Relaxed crystal structures

Fe3N2 (Pnma), relaxed in r2SCAN:
{"group": "Pnma", "cell": {"a": 5.798, "b": 2.778, "c": 11.183}, "sites": [["Fe", "4c", 0.031, 0.25, 0.0948], ["Fe", "4c", 0.1804, 0.25, 0.7311], ["Fe", "4c", 0.3613, 0.25, 0.9274], ["N", "4c", 0.0824, 0.25, 0.2938], ["N", "4c", 0.2181, 0.25, 0.5408]]}

LiFe2N2 (P-4m2), relaxed in r2SCAN:
{"group": "P-4m2", "cell": {"a": 3.253, "c": 4.706}, "sites": [["Fe", "1a", 0, 0, 0], ["Fe", "1c", 0.5, 0.5, 0.5], ["Li", "1d", 0, 0, 0.5], ["N", "2g", 0, 0.5, 0.2517]]}

KFe2N2 (I4/mmm), relaxed in r2SCAN:
{"group": "I4/mmm", "cell": {"a": 3.743, "c": 11.117}, "sites": [["K", "2a", 0, 0, 0], ["Fe", "4d", 0, 0.5, 0.25], ["N", "4e", 0, 0, 0.2858]]}

ZnFe4N5 (I-4), relaxed in r2SCAN:
{"group": "I-4", "cell": {"a": 6.933, "c": 4.536}, "sites": [["Zn", "2a", 0, 0, 0], ["Fe", "8g", 0.1952, 0.3999, -0.0068], ["N", "2c", 0, 0.5, 0.25], ["N", "8g", 0.2086, 0.8913, 0.2599]]}

KFe2N2 (I4/mmm), relaxed in r2SCAN:
{"group": "I4/mmm", "cell": {"a": 3.419, "c": 11.697}, "sites": [["K", "2a", 0, 0, 0], ["Fe", "4d", 0, 0.5, 0.25], ["N", "4e", 0, 0, 0.3308]]}

BaFe2N2 (I4/mmm), relaxed in r2SCAN:
{"group": "I4/mmm", "cell": {"a": 3.476, "c": 11.389}, "sites": [["Ba", "2a", 0, 0, 0], ["Fe", "4d", 0, 0.5, 0.25], ["N", "4e", 0, 0, 0.3416]]}

NaFeN (P4/nmm), relaxed in r2SCAN:
{"group": "P4/nmm", "origin": 2, "cell": {"a": 3.536, "c": 5.726}, "sites": [["Fe", "2a", 0.75, 0.25, 0], ["N", "2c", 0.25, 0.25, 0.1867], ["Na", "2c", 0.25, 0.25, 0.6173]]}

RbFe2N2 (I4/mmm), relaxed in r2SCAN:
{"group": "I4/mmm", "cell": {"a": 3.441, "c": 12.214}, "sites": [["Rb", "2a", 0, 0, 0], ["Fe", "4d", 0, 0.5, 0.25], ["N", "4e", 0, 0, 0.3266]]}

CsFe2N2 (I4/mmm), relaxed in r2SCAN:
{"group": "I4/mmm", "cell": {"a": 3.485, "c": 12.845}, "sites": [["Cs", "2a", 0, 0, 0], ["Fe", "4d", 0, 0.5, 0.25], ["N", "4e", 0, 0, 0.3212]]}
